Relaxed crystal structures

TbHSe (P-6m2), relaxed in r2SCAN:
{"group": "P-6m2", "cell": {"a": 3.847, "c": 3.923}, "sites": [["Tb", "1a", 0, 0, 0], ["H", "1c", "1/3", "2/3", 0], ["Se", "1f", "2/3", "1/3", 0.5]]}

Tb3H5Se2 (P63/mmc), relaxed in r2SCAN:
{"group": "P6_3/mmc", "cell": {"a": 3.799, "c": 22.253}, "sites": [["Tb", "2c", "1/3", "2/3", 0.25], ["Tb", "4f", "1/3", "2/3", 0.0721], ["Se", "4f", "1/3", "2/3", 0.6612], ["H", "2b", 0, 0, 0.25], ["H", "4e", 0, 0, 0.0654], ["H", "4f", "1/3", "2/3", 0.5286]]}

TbSiSe3 (R-3), relaxed in r2SCAN:
{"group": "R-3", "cell": {"a": 6.814, "c": 21.069}, "sites": [["Tb", "6c", 0, 0, 0.1666], ["Si", "6c", 0, 0, 0.4462], ["Se", "18f", 0.3334, 0.9898, 0.0826]]}

TbAgSe2 (Pnma), relaxed in r2SCAN:
{"group": "Pnma", "cell": {"a": 14.079, "b": 4.232, "c": 6.916}, "sites": [["Ag", "4c", 0.0605, 0.25, 0.1008], ["Tb", "4c", 0.3646, 0.25, 0.9961], ["Se", "4c", 0.041, 0.25, 0.7189], ["Se", "4c", 0.2213, 0.25, 0.291]]}

TbInSe2 (R-3m), relaxed in r2SCAN:
{"group": "R-3m", "cell": {"a": 4.145, "c": 23.165}, "sites": [["Tb", "3a", 0, 0, 0], ["In", "3b", 0, 0, 0.5], ["Se", "6c", 0, 0, 0.2638]]}

Tb2FeSe4 (Pnma), relaxed in r2SCAN:
{"group": "Pnma", "cell": {"a": 14.162, "b": 8.234, "c": 6.598}, "sites": [["Tb", "4a", 0, 0, 0], ["Tb", "4c", 0.2367, 0.25, 0.511], ["Fe", "4c", 0.4121, 0.25, 0.1028], ["Se", "4c", 0.4124, 0.25, 0.7341], ["Se", "4c", 0.5741, 0.25, 0.2446], ["Se", "8d", 0.3311, 0.0149, 0.2582]]}

Tb2MnSe4 (Pnma), relaxed in r2SCAN:
{"group": "Pnma", "cell": {"a": 14.123, "b": 8.229, "c": 6.748}, "sites": [["Tb", "4a", 0, 0, 0], ["Tb", "4c", 0.2356, 0.25, 0.5042], ["Mn", "4c", 0.4078, 0.25, 0.0911], ["Se", "4c", 0.4104, 0.25, 0.7223], ["Se", "4c", 0.5725, 0.25, 0.2462], ["Se", "8d", 0.3305, 0.0085, 0.2609]]}

CeTb3Se6 (R3), relaxed in r2SCAN:
{"group": "R3", "cell": {"a": 7.289, "c": 19.521}, "sites": [["Ce", "3a", 0, 0, 0.352], ["Tb", "3a", 0, 0, 0.1515], ["Tb", "3a", 0, 0, 0.6488], ["Tb", "3a", 0, 0, 0.8476], ["Se", "9b", 0.3054, -0.0029, 0.2474], ["Se", "9b", 0.6935, -0.0192, 0.7481]]}

CeTbSe3 (R3c), relaxed in r2SCAN:
{"group": "R3c", "cell": {"a": 7.382, "c": 19.537}, "sites": [["Ce", "6a", 0, 0, 0.351], ["Tb", "6a", 0, 0, 0.1485], ["Se", "18b", 0.2879, 0.9782, 0.2453]]}

CeTbSe3 (Fddd), relaxed in r2SCAN:
{"group": "Fddd", "origin": 2, "cell": {"a": 11.732, "b": 8.306, "c": 25.715}, "sites": [["Ce", "16g", 0.125, 0.125, 0.0401], ["Tb", "16g", 0.125, 0.125, 0.3776], ["Se", "16f", 0.125, 0.3661, 0.125], ["Se", "32h", 0.1254, 0.3839, 0.4521]]}

CeTbSe3 (Fddd), relaxed in r2SCAN:
{"group": "Fddd", "origin": 2, "cell": {"a": 11.9, "b": 8.681, "c": 24.681}, "sites": [["Tb", "16g", 0.125, 0.125, 0.0402], ["Ce", "16g", 0.125, 0.125, 0.3815], ["Se", "16f", 0.125, 0.3531, 0.125], ["Se", "32h", 0.116, 0.3914, 0.4571]]}

CeTbSe3 (Pnma), relaxed in r2SCAN:
{"group": "Pnma", "cell": {"a": 11.338, "b": 4.167, "c": 11.019}, "sites": [["Ce", "4c", 0.1936, 0.25, 0.0026], ["Tb", "4c", 0.0097, 0.25, 0.6859], ["Se", "4c", 0.1144, 0.25, 0.4442], ["Se", "4c", 0.27, 0.25, 0.7018], ["Se", "4c", 0.4558, 0.25, 0.3678]]}
